Relaxed structures from a DFT study of Si at the coincidence interface of Ru(0001) with Ti-terminated TiN(111)

They can include metastable forms and reference structures, such as a clean host or a free molecule. Learned potentials proposed many of the starting structures, and made any amorphous part.

A periodic cell (N39Ru95SiTi52), relaxed in r2SCAN with the first 42 atoms held:
187
Lattice="10.8172 0 0 -5.4086 9.368 0 5.4086 -3.1227 22.3658" pbc="T T T"
N 11.245 -1.65 18.346
N 12.058 1.209 18.323
N 4.123 1.935 18.346
N 9.988 3.342 18.346
N 8.332 -2.351 18.398
N 14.12 -0.964 18.357
N 6.186 -0.238 18.398
N 9.146 0.509 18.357
N 7.038 2.648 18.37
N 2.091 4.081 18.357
N 4.997 4.837 18.37
N 7.913 5.509 18.37
N 0.021 6.216 18.398
Ti 4.906 -1.505 19.528
Ti 7.875 -0.608 19.528
Ti 10.822 0.037 19.503
Ti 2.873 0.724 19.503
Ti 5.772 1.468 19.542
Ti 11.661 2.865 19.503
Ti 6.649 4.332 19.535
Ti 9.567 5.004 19.542
Ti 1.758 5.74 19.528
Ti 4.608 6.523 19.542
Ti 12.869 -2.195 19.551
Ti 8.705 2.208 19.551
Ti 3.782 3.613 19.551
Ru 5.323 3.512 21.736
Ru 8.022 3.593 21.736
Ru 6.603 5.89 21.736
Ru 10.685 -1.152 21.754
Ru 13.416 -1.059 21.762
Ru 3.972 1.2 21.754
Ru 6.758 1.179 21.762
Ru 9.415 1.167 21.762
Ru 12.058 1.209 21.77
Ru 2.526 3.518 21.762
Ru 10.7 3.578 21.754
Ru 3.865 5.813 21.762
Ru 9.325 6.002 21.762
Ru 8.022 -1.197 21.864
Ru 5.342 -1.083 21.864
Ru 1.175 5.907 21.864
Ru 5.277 0.406 1.533
Ru 7.975 0.438 1.531
Ru 6.637 2.767 1.521
Ru -0.083 5.108 1.533
Ru 2.612 5.13 1.531
Ru 5.297 5.124 1.522
Ru 8.008 5.106 1.523
Ru -1.461 7.429 1.53
Ru 1.239 7.455 1.519
Ru 3.933 7.483 1.534
Ru 2.589 0.4 1.586
Ru 10.681 0.445 1.587
Ru 1.265 2.784 1.587
Ru 3.951 2.762 1.55
Ru 9.357 2.783 1.552
Ru 6.635 7.453 1.552
Ru 6.641 -0.357 3.646
Ru 5.298 1.981 3.644
Ru 7.993 1.997 3.644
Ru -1.461 4.341 3.645
Ru 3.95 4.333 3.644
Ru 6.646 4.332 3.642
Ru -2.823 6.668 3.644
Ru -0.109 6.674 3.646
Ru 2.587 6.68 3.645
Ru 5.283 6.675 3.645
Ru 1.229 -0.36 3.677
Ru 3.949 -0.373 3.663
Ru 9.329 -0.347 3.662
Ru -0.118 2.002 3.676
Ru 2.601 1.986 3.677
Ru 1.252 4.349 3.663
Ru 2.595 0.417 5.803
Ru 5.299 0.425 5.813
Ru 7.997 0.446 5.81
Ru 10.684 0.429 5.802
Ru 1.242 2.787 5.801
Ru 3.964 2.768 5.813
Ru 6.647 2.778 5.822
Ru 9.34 2.796 5.812
Ru -0.116 5.124 5.813
Ru 2.6 5.105 5.808
Ru 5.295 5.109 5.822
Ru 7.99 5.115 5.82
Ru 6.628 7.438 5.812
Ru -1.483 7.451 5.809
Ru 1.235 7.457 5.829
Ru 3.931 7.455 5.813
Ru 3.937 -0.362 7.929
Ru 6.663 -0.353 7.935
Ru 12.028 -0.364 7.882
Ru 9.336 -0.345 7.93
Ru 2.607 1.979 7.88
Ru 5.319 1.97 7.932
Ru 8.012 2.023 7.929
Ru 10.699 2.016 7.88
Ru 1.245 4.34 7.927
Ru 3.956 4.303 7.927
Ru 9.352 4.37 7.932
Ru -0.128 6.698 7.934
Ru 2.572 6.656 7.934
Ru 5.256 6.662 7.933
Ru 7.958 6.676 7.93
Ru 6.644 4.334 7.962
Ru 2.54 0.396 9.965
Ru 10.681 0.486 9.966
Ru 1.282 2.757 9.961
Si 1.235 7.457 10.001
Ru 5.308 0.317 10.105
Ru 8.062 0.516 10.089
Ru 3.973 2.65 10.072
Ru 6.681 2.77 10.094
Ru 9.434 2.866 10.073
Ru 2.623 5.006 10.092
Ru 5.266 5.082 10.092
Ru -0.03 5.191 10.104
Ru 7.978 5.151 10.092
Ru -1.584 7.48 10.093
Ru 3.827 7.494 10.105
Ru 6.518 7.485 10.073
Ti 5.021 -1.445 12.302
Ti 7.877 -0.74 12.304
Ti 10.829 -0.097 12.306
Ti 2.993 0.789 12.305
Ti 5.844 1.484 12.285
Ti 8.696 2.148 12.3
Ti 0.733 2.93 12.306
Ti 3.744 3.653 12.3
Ti 6.653 4.331 12.297
Ti 9.523 5.053 12.287
Ti 1.652 5.808 12.302
Ti 4.593 6.455 12.287
Ti 7.52 7.191 12.301
N 12.521 -0.468 13.433
N 10.381 1.647 13.432
N 2.466 2.443 13.431
N 9.558 -1.209 13.474
N 4.59 0.248 13.475
N 7.468 0.945 13.486
N 5.392 3.151 13.469
N 8.303 3.828 13.468
N 0.401 4.585 13.474
N 3.312 5.318 13.485
N 6.26 6.011 13.468
N -1.642 6.729 13.486
N 1.243 7.454 13.502
Ti 12.061 1.209 14.633
Ti 11.242 -1.674 14.675
Ti 3.328 -0.955 14.667
Ti 6.225 -0.24 14.673
Ti 9.145 0.485 14.667
Ti 4.147 1.941 14.675
Ti 7.05 2.644 14.682
Ti 9.972 3.357 14.675
Ti 2.074 4.096 14.666
Ti 4.99 4.829 14.683
Ti 7.912 5.521 14.682
Ti 0.007 6.246 14.672
Ti 2.907 6.986 14.674
N 12.902 -2.158 15.912
N 4.989 -1.439 15.932
N 7.893 -0.712 15.932
N 10.815 0.006 15.897
N 2.906 0.731 15.897
N 5.808 1.449 15.92
N 8.722 2.161 15.911
N 11.641 2.888 15.896
N 3.736 3.621 15.911
N 6.651 4.331 15.919
N 9.568 5.042 15.92
N 1.662 5.777 15.932
N 4.576 6.502 15.92
Ti 12.485 -0.47 17.15
Ti 10.392 1.678 17.15
Ti 6.65 -1.914 17.195
Ti 9.563 -1.19 17.167
Ti 4.565 0.247 17.166
Ti 7.471 0.97 17.161
Ti 2.481 2.419 17.151
Ti 5.386 3.138 17.156
Ti 8.316 3.832 17.155
Ti 0.412 4.568 17.167
Ti 3.329 5.301 17.161
Ti 6.25 6.024 17.155
Ti 9.151 6.722 17.162

A periodic cell (N39Ru95SiTi52), relaxed in r2SCAN with the first 42 atoms held:
187
Lattice="10.8172 0 0 -5.4086 9.368 0 5.4086 -3.1227 22.3658" pbc="T T T"
N 11.245 -1.65 18.346
N 12.058 1.209 18.323
N 4.123 1.935 18.346
N 9.988 3.342 18.346
N 8.332 -2.351 18.398
N 14.12 -0.964 18.357
N 6.186 -0.238 18.398
N 9.146 0.509 18.357
N 7.038 2.648 18.37
N 2.091 4.081 18.357
N 4.997 4.837 18.37
N 7.913 5.509 18.37
N 0.021 6.216 18.398
Ti 4.906 -1.505 19.528
Ti 7.875 -0.608 19.528
Ti 10.822 0.037 19.503
Ti 2.873 0.724 19.503
Ti 5.772 1.468 19.542
Ti 11.661 2.865 19.503
Ti 6.649 4.332 19.535
Ti 9.567 5.004 19.542
Ti 1.758 5.74 19.528
Ti 4.608 6.523 19.542
Ti 12.869 -2.195 19.551
Ti 8.705 2.208 19.551
Ti 3.782 3.613 19.551
Ru 5.323 3.512 21.736
Ru 8.022 3.593 21.736
Ru 6.603 5.89 21.736
Ru 10.685 -1.152 21.754
Ru 13.416 -1.059 21.762
Ru 3.972 1.2 21.754
Ru 6.758 1.179 21.762
Ru 9.415 1.167 21.762
Ru 12.058 1.209 21.77
Ru 2.526 3.518 21.762
Ru 10.7 3.578 21.754
Ru 3.865 5.813 21.762
Ru 9.325 6.002 21.762
Ru 8.022 -1.197 21.864
Ru 5.342 -1.083 21.864
Ru 1.175 5.907 21.864
Ru 5.279 0.404 1.53
Ru 7.976 0.435 1.531
Ru 3.952 2.761 1.548
Ru 6.64 2.765 1.533
Ru 9.36 2.781 1.55
Ru -0.083 5.106 1.534
Ru 2.614 5.13 1.533
Ru 5.299 5.124 1.52
Ru 8.012 5.105 1.521
Ru -1.457 7.426 1.533
Ru 1.242 7.454 1.507
Ru 3.936 7.481 1.535
Ru 2.59 0.399 1.585
Ru 10.684 0.444 1.586
Ru 1.267 2.781 1.586
Ru 6.638 7.452 1.551
Ru 5.304 1.976 3.645
Ru 7.996 1.99 3.645
Ru 6.649 4.33 3.642
Ru -2.814 6.665 3.644
Ru 5.285 6.673 3.646
Ru 1.232 -0.364 3.672
Ru 3.954 -0.377 3.653
Ru 6.643 -0.361 3.655
Ru 9.333 -0.353 3.653
Ru -0.112 2 3.672
Ru 2.606 1.985 3.671
Ru -1.456 4.34 3.654
Ru 1.255 4.346 3.658
Ru 3.953 4.333 3.651
Ru -0.102 6.67 3.651
Ru 2.591 6.678 3.651
Ru 2.597 0.414 5.793
Ru 5.303 0.417 5.814
Ru 7.996 0.434 5.814
Ru 10.692 0.431 5.794
Ru 1.255 2.776 5.796
Ru 3.967 2.766 5.807
Ru 6.656 2.773 5.827
Ru 9.354 2.789 5.803
Ru -0.112 5.114 5.828
Ru 2.61 5.107 5.825
Ru 5.297 5.106 5.812
Ru 8 5.112 5.809
Ru -1.469 7.439 5.82
Ru 3.939 7.449 5.824
Ru 6.637 7.434 5.813
Ru 1.244 7.456 5.828
Ru 3.94 -0.372 7.911
Ru 12.033 -0.368 7.881
Ru 9.339 -0.345 7.918
Ru 2.624 1.968 7.882
Ru 5.329 1.969 7.916
Ru 8.019 2.015 7.921
Ru 10.716 2.012 7.879
Ru 1.259 4.326 7.918
Ru 3.964 4.299 7.94
Ru 6.656 4.324 7.942
Ru 9.351 4.351 7.942
Ru -0.115 6.676 7.942
Ru 2.598 6.657 7.945
Ru 5.279 6.654 7.928
Ru 7.976 6.666 7.932
Ru 6.655 -0.347 7.953
Ru 2.556 0.37 9.966
Ru 10.681 0.487 9.961
Ru 1.324 2.746 9.972
Si 6.757 2.767 10.027
Ru 5.266 0.32 10.094
Ru 8.01 0.46 10.106
Ru 4.011 2.666 10.082
Ru 9.501 2.849 10.089
Ru -0.047 5.148 10.072
Ru 2.611 5.068 10.082
Ru 5.272 5.081 10.107
Ru 8 5.136 10.111
Ru -1.493 7.447 10.075
Ru 1.253 7.457 10.062
Ru 3.888 7.49 10.078
Ru 6.552 7.474 10.065
Ti 5.015 -1.435 12.335
Ti 7.882 -0.741 12.332
Ti 10.824 -0.092 12.3
Ti 2.98 0.8 12.302
Ti 5.826 1.471 12.279
Ti 8.68 2.149 12.274
Ti 0.729 2.923 12.314
Ti 3.722 3.657 12.299
Ti 6.633 4.349 12.285
Ti 9.519 5.055 12.293
Ti 1.637 5.796 12.334
Ti 4.588 6.461 12.291
Ti 7.528 7.205 12.294
N 12.515 -0.465 13.434
N 10.365 1.652 13.43
N 2.456 2.446 13.439
N 9.558 -1.212 13.478
N 4.588 0.258 13.478
N 7.459 0.949 13.485
N 5.384 3.155 13.455
N 8.295 3.829 13.46
N 0.388 4.581 13.481
N 3.308 5.322 13.492
N 6.26 6.011 13.462
N -1.644 6.73 13.49
N 1.239 7.455 13.514
Ti 12.059 1.207 14.634
Ti 11.236 -1.672 14.671
Ti 3.326 -0.951 14.665
Ti 6.22 -0.235 14.681
Ti 9.141 0.484 14.662
Ti 4.146 1.942 14.664
Ti 7.045 2.643 14.67
Ti 9.967 3.36 14.67
Ti 2.067 4.096 14.67
Ti 4.983 4.83 14.672
Ti 7.911 5.528 14.673
Ti -0.001 6.245 14.686
Ti 2.907 6.987 14.686
N 12.9 -2.157 15.911
N 4.984 -1.436 15.937
N 7.892 -0.71 15.936
N 10.81 0.008 15.896
N 2.904 0.734 15.897
N 5.806 1.455 15.919
N 8.716 2.164 15.907
N 11.635 2.888 15.898
N 3.735 3.623 15.91
N 6.647 4.331 15.914
N 9.562 5.04 15.923
N 1.659 5.776 15.938
N 4.579 6.5 15.922
Ti 12.484 -0.47 17.15
Ti 10.389 1.679 17.15
Ti 6.649 -1.914 17.199
Ti 9.563 -1.189 17.169
Ti 4.563 0.248 17.166
Ti 7.47 0.971 17.16
Ti 2.479 2.419 17.153
Ti 5.384 3.139 17.157
Ti 8.313 3.832 17.155
Ti 0.411 4.568 17.17
Ti 3.327 5.302 17.164
Ti 6.249 6.022 17.155
Ti 9.15 6.723 17.164

A periodic cell (N39Ru95SiTi52), relaxed in r2SCAN with the first 42 atoms held:
187
Lattice="10.8172 0 0 -5.4086 9.368 0 5.4086 -3.1227 22.3658" pbc="T T T"
N 11.245 -1.65 18.346
N 12.058 1.209 18.323
N 4.123 1.935 18.346
N 9.988 3.342 18.346
N 8.332 -2.351 18.398
N 14.12 -0.964 18.357
N 6.186 -0.238 18.398
N 9.146 0.509 18.357
N 7.038 2.648 18.37
N 2.091 4.081 18.357
N 4.997 4.837 18.37
N 7.913 5.509 18.37
N 0.021 6.216 18.398
Ti 4.906 -1.505 19.528
Ti 7.875 -0.608 19.528
Ti 10.822 0.037 19.503
Ti 2.873 0.724 19.503
Ti 5.772 1.468 19.542
Ti 11.661 2.865 19.503
Ti 6.649 4.332 19.535
Ti 9.567 5.004 19.542
Ti 1.758 5.74 19.528
Ti 4.608 6.523 19.542
Ti 12.869 -2.195 19.551
Ti 8.705 2.208 19.551
Ti 3.782 3.613 19.551
Ru 5.323 3.512 21.736
Ru 8.022 3.593 21.736
Ru 6.603 5.89 21.736
Ru 10.685 -1.152 21.754
Ru 13.416 -1.059 21.762
Ru 3.972 1.2 21.754
Ru 6.758 1.179 21.762
Ru 9.415 1.167 21.762
Ru 12.058 1.209 21.77
Ru 2.526 3.518 21.762
Ru 10.7 3.578 21.754
Ru 3.865 5.813 21.762
Ru 9.325 6.002 21.762
Ru 8.022 -1.197 21.864
Ru 5.342 -1.083 21.864
Ru 1.175 5.907 21.864
Ru 5.28 0.394 1.534
Ru 7.977 0.423 1.532
Ru 6.641 2.753 1.522
Ru 9.359 2.77 1.549
Ru -0.08 5.094 1.532
Ru 2.615 5.119 1.532
Ru 5.301 5.112 1.523
Ru 8.012 5.093 1.524
Ru -1.455 7.414 1.53
Ru 1.241 7.442 1.504
Ru 6.641 7.441 1.548
Ru 3.938 7.468 1.53
Ru 2.594 0.388 1.584
Ru 10.687 0.433 1.595
Ru 3.955 2.75 1.552
Ru 1.27 2.769 1.585
Ru 6.644 -0.382 3.647
Ru 9.335 -0.374 3.648
Ru 7.997 1.971 3.65
Ru -1.456 4.321 3.645
Ru 6.652 4.306 3.648
Ru -2.81 6.639 3.644
Ru -0.1 6.647 3.645
Ru 2.591 6.654 3.644
Ru 1.237 -0.386 3.668
Ru 3.959 -0.397 3.653
Ru -0.11 1.981 3.671
Ru 2.612 1.963 3.67
Ru 5.307 1.957 3.652
Ru 1.259 4.326 3.655
Ru 3.955 4.311 3.65
Ru 5.29 6.647 3.65
Ru 2.612 0.392 5.78
Ru 5.311 0.39 5.825
Ru 7.995 0.413 5.802
Ru 10.7 0.398 5.792
Ru 1.265 2.743 5.783
Ru 3.967 2.726 5.823
Ru 6.665 2.738 5.826
Ru 9.341 2.757 5.794
Ru -0.105 5.082 5.828
Ru 2.605 5.074 5.822
Ru 5.303 5.073 5.824
Ru 8.002 5.079 5.822
Ru -1.461 7.409 5.823
Ru 1.244 7.421 5.823
Ru 3.946 7.405 5.794
Ru 6.642 7.395 5.792
Ru 12.056 -0.416 7.844
Ru 3.952 -0.408 7.918
Ru 6.681 -0.385 7.949
Ru 9.345 -0.408 7.871
Ru 2.619 1.918 7.903
Ru 5.331 1.938 7.943
Ru 10.716 1.981 7.869
Ru 1.258 4.266 7.926
Ru 3.958 4.258 7.936
Ru 9.353 4.306 7.937
Ru -0.11 6.633 7.944
Ru 2.596 6.616 7.935
Ru 5.28 6.612 7.941
Ru 7.973 6.639 7.93
Ru 8.035 1.962 7.951
Ru 6.659 4.287 7.961
Si 10.677 0.436 9.745
Ru 2.564 0.305 9.99
Ru 1.306 2.669 10.024
Ru 5.307 0.306 10.075
Ru 8.096 0.405 10.117
Ru 3.982 2.613 10.081
Ru 6.716 2.726 10.103
Ru 9.44 2.801 10.099
Ru 2.598 5.027 10.07
Ru 5.28 5.021 10.093
Ru -0.03 5.089 10.069
Ru 7.976 5.116 10.094
Ru -1.472 7.396 10.068
Ru 1.239 7.405 10.061
Ru 3.877 7.404 10.072
Ru 6.529 7.445 10.078
Ti 10.821 -0.035 12.249
Ti 5.009 -1.403 12.334
Ti 7.884 -0.725 12.328
Ti 2.968 0.835 12.306
Ti 5.829 1.502 12.286
Ti 8.66 2.176 12.312
Ti 0.731 2.973 12.331
Ti 3.731 3.671 12.295
Ti 6.64 4.353 12.303
Ti 9.514 5.073 12.282
Ti 1.644 5.818 12.329
Ti 4.599 6.474 12.28
Ti 7.527 7.232 12.285
N 12.499 -0.439 13.426
N 10.371 1.679 13.423
N 9.571 -1.184 13.451
N 4.575 0.277 13.481
N 7.453 0.962 13.496
N 2.457 2.472 13.451
N 5.382 3.168 13.468
N 8.296 3.853 13.475
N 0.386 4.616 13.492
N 3.313 5.34 13.486
N 6.263 6.037 13.461
N -1.646 6.75 13.489
N 1.236 7.469 13.512
Ti 12.047 1.227 14.637
Ti 11.233 -1.648 14.651
Ti 3.315 -0.933 14.661
Ti 6.22 -0.222 14.687
Ti 9.144 0.504 14.66
Ti 4.145 1.955 14.676
Ti 7.04 2.658 14.685
Ti 9.965 3.382 14.677
Ti 2.07 4.117 14.676
Ti 4.981 4.847 14.681
Ti 7.911 5.545 14.676
Ti -0.005 6.263 14.683
Ti 2.911 7.004 14.68
N 12.895 -2.144 15.909
N 4.979 -1.425 15.935
N 7.894 -0.7 15.933
N 10.811 0.019 15.89
N 2.898 0.743 15.899
N 5.803 1.462 15.926
N 8.719 2.171 15.911
N 11.636 2.9 15.902
N 3.734 3.634 15.914
N 6.647 4.344 15.918
N 9.561 5.053 15.926
N 1.661 5.792 15.935
N 4.579 6.515 15.92
Ti 12.483 -0.466 17.15
Ti 6.65 -1.909 17.199
Ti 9.564 -1.183 17.162
Ti 4.561 0.252 17.168
Ti 7.47 0.974 17.162
Ti 10.39 1.684 17.153
Ti 2.48 2.423 17.154
Ti 5.383 3.144 17.159
Ti 8.313 3.837 17.157
Ti 0.411 4.572 17.169
Ti 3.329 5.308 17.165
Ti 6.248 6.028 17.156
Ti 9.149 6.728 17.164

A periodic cell (N39Ru95SiTi52), relaxed in r2SCAN with the first 42 atoms held:
187
Lattice="10.8172 0 0 -5.4086 9.368 0 5.4086 -3.1227 22.3658" pbc="T T T"
N 11.245 -1.65 18.346
N 12.058 1.209 18.323
N 4.123 1.935 18.346
N 9.988 3.342 18.346
N 8.332 -2.351 18.398
N 14.12 -0.964 18.357
N 6.186 -0.238 18.398
N 9.146 0.509 18.357
N 7.038 2.648 18.37
N 2.091 4.081 18.357
N 4.997 4.837 18.37
N 7.913 5.509 18.37
N 0.021 6.216 18.398
Ti 4.906 -1.505 19.528
Ti 7.875 -0.608 19.528
Ti 10.822 0.037 19.503
Ti 2.873 0.724 19.503
Ti 5.772 1.468 19.542
Ti 11.661 2.865 19.503
Ti 6.649 4.332 19.535
Ti 9.567 5.004 19.542
Ti 1.758 5.74 19.528
Ti 4.608 6.523 19.542
Ti 12.869 -2.195 19.551
Ti 8.705 2.208 19.551
Ti 3.782 3.613 19.551
Ru 5.323 3.512 21.736
Ru 8.022 3.593 21.736
Ru 6.603 5.89 21.736
Ru 10.685 -1.152 21.754
Ru 13.416 -1.059 21.762
Ru 3.972 1.2 21.754
Ru 6.758 1.179 21.762
Ru 9.415 1.167 21.762
Ru 12.058 1.209 21.77
Ru 2.526 3.518 21.762
Ru 10.7 3.578 21.754
Ru 3.865 5.813 21.762
Ru 9.325 6.002 21.762
Ru 8.022 -1.197 21.864
Ru 5.342 -1.083 21.864
Ru 1.175 5.907 21.864
Ru 5.28 0.405 1.535
Ru 7.975 0.435 1.531
Ru 6.638 2.765 1.522
Ru -0.083 5.107 1.532
Ru 2.614 5.131 1.53
Ru 5.299 5.123 1.521
Ru 8.011 5.105 1.522
Ru -1.458 7.428 1.533
Ru 1.24 7.455 1.503
Ru 3.936 7.481 1.545
Ru 2.589 0.399 1.586
Ru 10.684 0.444 1.584
Ru 1.267 2.781 1.586
Ru 3.952 2.762 1.552
Ru 9.358 2.782 1.55
Ru 6.638 7.453 1.551
Ru 7.993 1.993 3.642
Ru -1.458 4.342 3.645
Ru 6.651 4.328 3.642
Ru -2.816 6.668 3.645
Ru -0.107 6.672 3.647
Ru 2.589 6.681 3.643
Ru 5.287 6.672 3.646
Ru 1.23 -0.36 3.675
Ru 3.953 -0.372 3.659
Ru 6.642 -0.359 3.656
Ru 9.331 -0.348 3.652
Ru -0.114 2.004 3.671
Ru 2.606 1.984 3.678
Ru 5.302 1.978 3.652
Ru 1.254 4.345 3.654
Ru 3.952 4.333 3.65
Ru 2.59 0.409 5.798
Ru 5.307 0.421 5.832
Ru 7.991 0.44 5.808
Ru 10.699 0.434 5.788
Ru 1.248 2.782 5.795
Ru 3.966 2.771 5.821
Ru 6.656 2.777 5.82
Ru 9.343 2.792 5.815
Ru -0.111 5.122 5.821
Ru 2.606 5.111 5.809
Ru 5.298 5.095 5.805
Ru 7.993 5.119 5.821
Ru -1.473 7.445 5.823
Ru 6.636 7.443 5.804
Ru 1.236 7.461 5.809
Ru 3.936 7.455 5.823
Ru 3.939 -0.366 7.922
Ru 12.023 -0.365 7.893
Ru 9.345 -0.341 7.916
Ru 2.611 1.964 7.879
Ru 5.323 1.979 7.939
Ru 8.019 2.004 7.93
Ru 10.706 2.024 7.874
Ru 1.26 4.342 7.912
Ru 3.954 4.305 7.943
Ru 9.345 4.365 7.934
Ru 5.267 6.636 7.904
Ru -0.12 6.679 7.938
Ru 2.596 6.661 7.924
Ru 7.958 6.687 7.935
Ru 6.667 -0.352 7.963
Ru 6.65 4.33 7.957
Si 3.859 7.505 9.948
Ru 2.533 0.362 9.979
Ru 10.709 0.552 9.99
Ru 1.311 2.767 9.952
Ru 5.3 0.347 10.082
Ru 8.027 0.457 10.112
Ru 3.963 2.652 10.07
Ru 6.701 2.779 10.099
Ru 9.419 2.858 10.067
Ru 5.277 5.027 10.112
Ru -0.035 5.145 10.066
Ru 2.608 5.07 10.119
Ru 7.963 5.162 10.092
Ru 1.21 7.447 10.086
Ru -1.484 7.459 10.075
Ru 6.436 7.493 10.096
Ti 5.014 -1.426 12.338
Ti 7.879 -0.737 12.306
Ti 10.843 -0.08 12.308
Ti 2.984 0.801 12.309
Ti 5.84 1.489 12.288
Ti 8.695 2.146 12.295
Ti 0.726 2.927 12.299
Ti 3.734 3.656 12.295
Ti 6.652 4.328 12.3
Ti 9.515 5.053 12.28
Ti 1.628 5.797 12.341
Ti 4.597 6.434 12.288
Ti 7.521 7.2 12.278
N 9.561 -1.214 13.443
N 12.521 -0.466 13.435
N 10.379 1.651 13.439
N 2.46 2.448 13.437
N 4.587 0.26 13.48
N 7.463 0.942 13.489
N 5.388 3.151 13.468
N 8.302 3.828 13.465
N 0.388 4.582 13.481
N 3.309 5.318 13.488
N 6.255 6.014 13.455
N -1.647 6.728 13.487
N 1.237 7.458 13.514
Ti 12.057 1.21 14.64
Ti 11.231 -1.676 14.662
Ti 3.324 -0.952 14.667
Ti 6.223 -0.234 14.684
Ti 9.145 0.473 14.654
Ti 4.148 1.939 14.676
Ti 7.049 2.645 14.683
Ti 9.971 3.361 14.672
Ti 2.074 4.098 14.667
Ti 4.983 4.83 14.676
Ti 7.908 5.526 14.673
Ti -0.005 6.245 14.684
Ti 2.908 6.987 14.678
N 12.898 -2.157 15.908
N 4.985 -1.437 15.936
N 7.895 -0.712 15.932
N 10.813 0.005 15.896
N 2.904 0.732 15.899
N 5.807 1.453 15.924
N 8.722 2.159 15.908
N 11.639 2.889 15.898
N 3.735 3.622 15.913
N 6.649 4.331 15.918
N 9.562 5.041 15.922
N 1.661 5.777 15.935
N 4.578 6.502 15.919
Ti 6.65 -1.914 17.197
Ti 9.564 -1.187 17.166
Ti 12.484 -0.47 17.15
Ti 4.562 0.247 17.169
Ti 7.471 0.97 17.16
Ti 10.39 1.679 17.151
Ti 2.481 2.417 17.153
Ti 5.385 3.139 17.158
Ti 8.315 3.834 17.157
Ti 0.413 4.567 17.168
Ti 3.329 5.302 17.162
Ti 6.249 6.023 17.154
Ti 9.15 6.722 17.164
